Relaxed surfaces of Ga33O47 (Pm)

Miller indices refer to the conventional cell with roughly a = 5.8 Å, b = 3.0 Å, c = 49.4 Å, beta = 89.5°. A slab's termination, or an adsorbate's site, needn't be the most stable one. Unless it was free, the lattice is the bulk crystal's, which may come from another functional.

A (001) slab (66 Ga and 94 O atoms), relaxed in r2SCAN with the first 140 atoms held:
160
Lattice="3.0341 0 0 0 11.5961 0 0 0 63.3909" pbc="T T F"
O 0 2.702 12.108
O 0 8.5 12.108
O 0 0.032 12.16
Ga 1.517 1.22 12.24
O 0 5.83 12.16
Ga 1.517 7.019 12.24
Ga 0 4.267 13.138
Ga 0 10.065 13.138
O 1.517 1.356 14.181
O 1.517 4.267 14.153
O 1.517 7.154 14.181
O 1.517 10.065 14.153
Ga 0 1.36 15.24
Ga 0 7.158 15.24
O 0 2.958 16.141
Ga 1.517 4.166 16.098
O 0 8.756 16.141
Ga 1.517 9.964 16.098
O 0 5.575 16.229
O 0 11.373 16.229
O 1.517 4.402 18.081
O 1.517 10.2 18.081
Ga 0 0.018 18.247
O 1.517 1.218 18.151
Ga 0 5.816 18.247
O 1.517 7.016 18.151
Ga 1.517 2.811 19.066
Ga 1.517 8.609 19.066
O 0 2.816 20.096
O 0 8.614 20.096
O 0 5.715 20.179
O 0 11.514 20.179
Ga 1.517 5.71 21.223
Ga 1.517 11.508 21.223
Ga 0 2.906 22.04
Ga 0 8.704 22.04
O 1.517 4.11 22.114
O 1.517 9.909 22.114
O 1.517 1.506 22.189
O 1.517 7.304 22.189
O 0 2.675 24.038
O 0 8.473 24.038
O 0 0.066 24.103
O 0 5.864 24.103
Ga 1.517 1.27 24.203
Ga 1.517 7.068 24.203
Ga 0 4.269 25.014
Ga 0 10.067 25.014
O 1.517 4.265 26.047
O 1.517 10.063 26.047
O 1.517 1.362 26.134
O 1.517 7.161 26.134
Ga 0 1.368 27.175
Ga 0 7.166 27.175
Ga 1.517 4.173 27.99
Ga 1.517 9.971 27.99
O 0 2.968 28.066
O 0 5.576 28.145
O 0 8.766 28.066
O 0 11.374 28.145
O 1.517 4.4 29.983
O 1.517 10.198 29.983
O 1.517 1.209 30.083
O 1.517 7.007 30.083
Ga 0 0.001 30.161
Ga 0 5.799 30.161
Ga 1.517 2.814 30.973
Ga 1.517 8.612 30.973
O 0 2.857 32.004
O 0 8.655 32.004
O 0 5.665 32.091
O 0 11.463 32.091
Ga 1.517 5.706 33.131
Ga 1.517 11.504 33.131
Ga 0 2.725 33.945
Ga 0 8.523 33.945
O 1.517 1.518 34.003
O 1.517 7.316 34.003
O 1.517 4.12 34.11
O 1.517 9.918 34.11
O 0 2.944 35.948
O 0 8.742 35.948
O 0 5.557 36.018
O 0 11.355 36.018
Ga 1.517 4.352 36.116
Ga 1.517 10.15 36.116
Ga 0 1.354 36.927
Ga 0 7.152 36.927
O 1.517 1.359 37.96
O 1.517 4.258 38.047
O 1.517 7.157 37.96
O 1.517 10.056 38.047
Ga 0 4.253 39.089
Ga 0 10.051 39.089
Ga 1.517 1.449 39.902
Ga 1.517 7.247 39.902
O 0 2.653 39.981
O 0 8.451 39.981
O 0 0.049 40.054
O 0 5.847 40.054
O 1.517 1.218 41.901
O 1.517 7.016 41.901
O 1.517 4.408 41.967
O 1.517 10.206 41.967
Ga 0 5.613 42.066
Ga 0 11.411 42.066
Ga 1.517 2.813 42.876
Ga 1.517 8.611 42.876
O 0 2.807 43.908
O 0 8.605 43.908
O 0 5.705 43.998
O 0 11.503 43.998
Ga 1.517 5.711 45.039
Ga 1.517 11.509 45.039
O 1.517 1.513 45.929
Ga 0 2.717 45.851
O 1.517 7.311 45.929
Ga 0 8.515 45.851
O 1.517 4.116 46.003
O 1.517 9.914 46.003
O 0 2.948 47.852
O 0 5.559 47.91
O 0 8.746 47.852
O 0 11.357 47.91
Ga 1.517 4.354 48.013
Ga 1.517 10.152 48.013
Ga 0 1.353 48.826
Ga 0 7.151 48.826
O 1.517 1.347 49.861
O 1.517 4.271 49.942
O 1.517 7.145 49.861
O 1.517 10.069 49.942
Ga 0 4.265 50.984
Ga 0 10.063 50.984
Ga 1.517 1.458 51.801
Ga 1.517 7.256 51.801
O 0 2.659 51.856
O 0 8.457 51.856
O 0 0.03 51.994
O 0 5.828 51.994
Ga 0 1.599 7.315
Ga 1.517 5.727 8.893
Ga 1.517 11.543 8.96
O 1.517 9.795 9.776
O 1.517 4.044 9.885
Ga 0 2.899 10.161
O 1.517 7.323 10.248
Ga 0 8.668 10.183
O 1.517 1.494 10.262
O 1.517 1.212 53.812
O 1.517 7.072 53.797
Ga 0 11.521 53.939
Ga 0 5.624 53.987
O 1.517 4.445 54.091
O 1.517 10.34 54.281
Ga 1.517 8.595 54.938
Ga 1.517 2.801 55.033
O 0 2.502 55.894
O 0 8.36 55.931
Ga 0 6.452 56.777

A (001) slab (33 Ga and 47 O atoms), relaxed in r2SCAN with the first 66 atoms held:
80
Lattice="3.0341 0 0 0 5.798 0 0 0 61.3626" pbc="T T F"
O 1.517 3.625 12.125
O 1.517 0.714 12.152
Ga 0 0.718 13.211
O 0 2.316 14.113
Ga 1.517 3.524 14.07
O 0 4.933 14.2
O 1.517 0.576 16.123
O 1.517 3.76 16.053
Ga 0 5.174 16.219
Ga 1.517 2.169 17.038
O 0 2.174 18.068
O 0 5.074 18.151
Ga 1.517 5.068 19.195
Ga 0 2.264 20.012
O 1.517 3.469 20.086
O 1.517 0.864 20.161
O 0 2.033 22.01
O 0 5.222 22.075
Ga 1.517 0.628 22.174
Ga 0 3.627 22.986
O 1.517 3.623 24.019
O 1.517 0.721 24.106
Ga 0 0.726 25.147
O 0 2.326 26.038
Ga 1.517 3.531 25.962
O 0 4.934 26.117
O 1.517 3.758 27.955
O 1.517 0.567 28.054
Ga 0 5.157 28.133
Ga 1.517 2.172 28.945
O 0 2.215 29.976
O 0 5.023 30.063
Ga 1.517 5.064 31.103
Ga 0 2.083 31.917
O 1.517 0.876 31.975
O 1.517 3.478 32.082
O 0 2.302 33.919
O 0 4.915 33.99
Ga 1.517 3.71 34.087
Ga 0 0.712 34.899
O 1.517 0.717 35.931
O 1.517 3.616 36.019
Ga 0 3.611 37.061
Ga 1.517 0.807 37.874
O 0 2.011 37.952
O 0 5.205 38.025
O 1.517 0.576 39.873
O 1.517 3.766 39.939
Ga 0 4.971 40.038
Ga 1.517 2.171 40.848
O 0 2.165 41.88
O 0 5.063 41.97
Ga 1.517 5.069 43.011
Ga 0 2.075 43.823
O 1.517 0.871 43.901
O 1.517 3.474 43.975
O 0 2.306 45.824
O 0 4.917 45.882
Ga 1.517 3.712 45.985
Ga 0 0.711 46.798
O 1.517 0.705 47.833
O 1.517 3.629 47.914
Ga 0 3.623 48.955
Ga 1.517 0.817 49.773
O 0 2.017 49.828
O 0 5.186 49.966
Ga 1.517 5.113 6.843
O 1.517 3.361 7.772
O 1.517 0.876 8.226
Ga 0 2.254 8.167
O 0 2.064 10.094
Ga 1.517 0.574 10.194
O 0 5.187 10.151
Ga 0 3.624 11.111
O 1.517 0.606 51.763
O 1.517 3.792 52.032
Ga 0 5.012 51.959
Ga 1.517 2.159 52.863
O 0 1.926 53.873
Ga 0 0.038 54.706

A (102) slab (66 Ga and 94 O atoms), relaxed in r2SCAN with the first 63 atoms held:
160
Lattice="3.0341 0 0 0 50.6496 0 0 0 24.9622" pbc="T T F"
O 0 41.575 10.346
O 0 29.453 10.361
O 1.517 7.123 10.704
Ga 0 20.453 10.702
O 0 13.236 10.818
Ga 1.517 26.582 10.84
O 1.517 47.813 10.753
Ga 0 6.105 10.923
O 1.517 19.446 10.93
Ga 1.517 45.781 10.893
Ga 1.517 12.221 11.05
Ga 0 32.714 10.972
Ga 0 39.656 11.018
O 0 25.585 11.105
O 1.517 31.705 11.191
O 0 37.748 11.338
Ga 1.517 17.569 11.438
Ga 0 23.661 11.396
O 1.517 43.916 11.445
O 0 9.386 11.522
Ga 1.517 29.788 11.521
O 1.517 15.567 11.645
Ga 1.517 36.728 11.559
O 1.517 3.227 11.697
Ga 0 42.883 11.678
O 0 21.753 12.043
Ga 0 48.152 12.092
O 1.517 27.892 12.174
O 1.517 40.009 12.169
O 0 33.949 12.331
O 0 46.231 12.311
O 0 17.753 12.631
O 0 5.457 12.668
O 1.517 11.699 12.804
O 1.517 23.802 12.794
Ga 0 3.44 12.914
O 0 29.941 12.925
O 1.517 48.739 13.114
Ga 0 8.836 13.275
O 1.517 36.129 13.323
Ga 1.517 14.961 13.413
O 0 42.348 13.433
O 1.517 7.824 13.493
Ga 1.517 21.894 13.453
Ga 1.517 34.112 13.529
O 0 13.952 13.631
Ga 0 28.02 13.578
O 1.517 19.987 13.78
O 0 26.107 13.865
Ga 1.517 39.46 13.922
Ga 1.517 5.954 14.021
Ga 0 12.035 13.963
Ga 0 18.969 14
O 1.517 32.247 14.037
Ga 1.517 25.101 14.13
O 0 38.456 14.15
Ga 0 45.563 14.062
Ga 0 1.259 14.188
O 1.517 3.996 14.257
Ga 0 31.231 14.268
O 1.517 44.572 14.282
O 0 10.131 14.621
O 0 22.25 14.609
O 3.019 3.916 7.006
O 2.369 10.976 7.074
O 0.026 16.169 7.137
O 1.511 22.307 7.151
O 1.53 45.184 7.181
O 1.499 6.552 7.307
O 0.598 13.491 7.319
O 0.005 28.377 7.287
Ga 2.075 14.622 7.463
O 1.555 34.532 7.535
Ga 3.021 2.218 7.698
O 0.699 41.358 7.738
Ga 0.849 11.55 7.812
O 1.501 18.792 7.833
Ga 1.507 20.693 7.945
O 3.034 24.876 7.885
O 0.062 37.162 7.865
Ga 0.013 45.674 7.908
Ga 1.503 4.724 7.982
Ga 3.015 7.21 8.126
Ga 0.001 26.752 8.056
O 1.529 30.892 8.141
Ga 1.544 32.75 8.127
O 0.011 47.665 8.091
Ga 3.018 17.63 8.18
Ga 1.517 23.736 8.248
Ga 0.01 29.733 8.462
Ga 0.041 35.312 8.478
Ga 3.021 50.565 8.584
Ga 1.578 37.78 8.701
Ga 2.202 41.33 8.666
O 1.504 2.731 8.84
Ga 1.527 48.401 8.874
O 3.021 8.719 9.029
O 3.025 20.941 8.989
O 1.518 26.996 9.102
O 3.023 5.332 9.17
O 1.67 15.015 9.241
O 0.026 33.24 9.21
O 1.684 39.336 9.571
O 1.328 11.051 9.663
O 1.55 35.969 9.757
O 0.001 45.59 9.794
O 0.033 17.253 10.087
O 1.517 23.434 10.147
Ga 1.505 9.185 10.274
Ga 0.132 15.065 10.3
O 3.025 0.816 10.395
Ga 1.508 1.894 10.516
Ga 1.517 49.912 14.583
Ga 2.903 36.618 14.674
Ga 1.528 42.49 14.698
O 1.518 28.259 14.828
O 3 34.447 14.882
O 0.003 6.252 15.124
O 1.524 15.788 15.202
O 1.548 12.421 15.329
O 1.717 40.645 15.289
O 1.366 36.689 15.728
O 0.011 46.455 15.714
O 0.005 18.486 15.765
O 3.023 1.954 15.875
O 1.518 24.699 15.871
O 0.014 42.972 15.923
O 0.009 30.759 15.985
Ga 1.542 3.321 16.124
Ga 1.529 13.92 16.246
O 1.529 49.14 16.277
Ga 2.708 9.965 16.405
Ga 0.008 16.388 16.475
Ga 0.002 21.962 16.507
Ga 1.518 27.956 16.725
Ga 1.522 18.95 16.827
O 1.519 20.801 16.848
Ga 0.016 34.062 16.791
O 0.032 4.158 16.93
Ga 0.001 24.942 16.916
Ga 0.021 44.463 16.85
Ga 0.036 6.071 17.001
Ga 1.527 31 17.028
Ga 1.532 47.01 16.955
O 0.012 14.559 17.088
O 0.001 26.818 17.091
O 1.533 32.903 17.138
Ga 2.191 40.145 17.175
O 1.2 10.019 17.287
O 1.524 17.195 17.438
Ga 0.966 37.072 17.511
O 1.537 45.145 17.597
Ga 0.013 49.51 17.561
O 1.553 6.728 17.658
O 0.002 23.315 17.684
O 2.442 38.203 17.656
O 1.524 29.386 17.821
O 3.006 35.528 17.827
O 0.672 40.732 17.885
O 0.015 47.681 17.945
